Relaxed structures: In0.4375Ga0.5625As/In0.25Al0.75As on In0.25Al0.75As(001)

Each layer is strained to the substrate's lattice, and an alloy is one quasirandom cell.

A superlattice of the two layers (Al17As48Ga14In17), relaxed in r2SCAN:
96
Lattice="8.1614 0 0 0 8.1614 0 0 0 35.0103" pbc="T T T"
Ga 4.136 4.095 0.825
In 8.114 4.092 0.81
Ga 4.139 8.146 0.833
In 8.118 8.151 0.808
As 2.144 4.16 2.222
As 2.134 8.079 2.245
As 6.039 0.008 2.389
As 6.021 4.077 2.367
Ga 2.096 6.104 3.698
Ga 6.076 6.109 3.744
In 2.089 2.052 3.751
Ga 6.067 2.058 3.767
As 0.012 6.041 5.046
As 8.057 2.133 5.172
As 4.077 6.121 5.177
As 4.182 2.037 5.306
Ga 4.105 4.118 6.614
Ga 8.124 4.127 6.591
Ga 4.116 8.121 6.622
In 8.129 8.128 6.618
As 2.042 4.086 7.936
As 2.15 0.003 8.031
As 6.104 4.188 8.05
As 6.013 8.058 8.144
In 2.111 2.069 9.592
In 6.065 2.065 9.597
In 2.099 6.099 9.589
Ga 6.063 6.101 9.591
As 8.059 6.119 10.971
As 0.011 2.04 11.094
As 4.186 6.105 11.18
As 4.085 2.048 11.304
Ga 4.115 4.116 12.633
In 8.129 4.122 12.623
Ga 4.116 8.12 12.64
In 8.131 8.118 12.622
As 2.145 4.194 14.059
As 2.135 8.043 14.081
As 6.015 4.084 14.153
As 6.03 8.156 14.176
In 2.094 2.05 15.54
Ga 6.059 2.054 15.542
Ga 6.069 6.106 15.548
Ga 2.102 6.104 15.572
As 8.051 2.136 16.938
As 8.146 6.025 16.872
As 4.108 6.119 17.041
As 4.187 2.037 17.107
Al 4.13 4.091 18.45
Al 8.103 4.094 18.393
In 8.099 8.144 18.397
Al 4.139 8.147 18.453
As 2.021 4.079 19.7
As 2.123 0.002 19.793
As 6.131 4.091 19.914
As 6.034 8.156 20.006
In 2.046 6.098 21.348
In 2.045 2.064 21.351
Al 6.111 2.059 21.363
Al 6.112 6.106 21.351
As 4.187 6.11 22.845
As 8.053 6.12 22.832
As 4.174 2.05 22.87
As 8.064 2.042 22.856
Al 4.12 4.094 24.225
Al 8.114 4.095 24.224
Al 4.122 8.146 24.228
Al 8.117 8.147 24.226
As 2.044 4.177 25.529
As 2.038 8.065 25.551
As 6.122 0 25.68
As 6.108 4.081 25.658
Al 2.052 6.106 27.041
In 2.056 2.052 27.051
Al 6.108 2.054 27.051
Al 6.11 6.107 27.05
As 8.151 6.023 28.411
As 8.051 2.136 28.501
As 4.093 6.121 28.468
As 4.193 2.039 28.558
Al 4.122 4.098 29.899
Al 8.108 4.101 29.939
Al 4.129 8.143 29.901
In 8.101 8.139 29.948
As 2.054 4.081 31.203
As 2.157 0.001 31.295
As 6.088 4.094 31.405
As 5.985 8.153 31.497
Al 6.065 6.105 32.846
In 2.104 2.066 32.853
Al 6.06 2.06 32.851
In 2.108 6.098 32.851
As 8.064 2.042 34.23
As 8.06 6.12 34.212
As 4.2 6.11 34.431
As 4.184 2.052 34.45
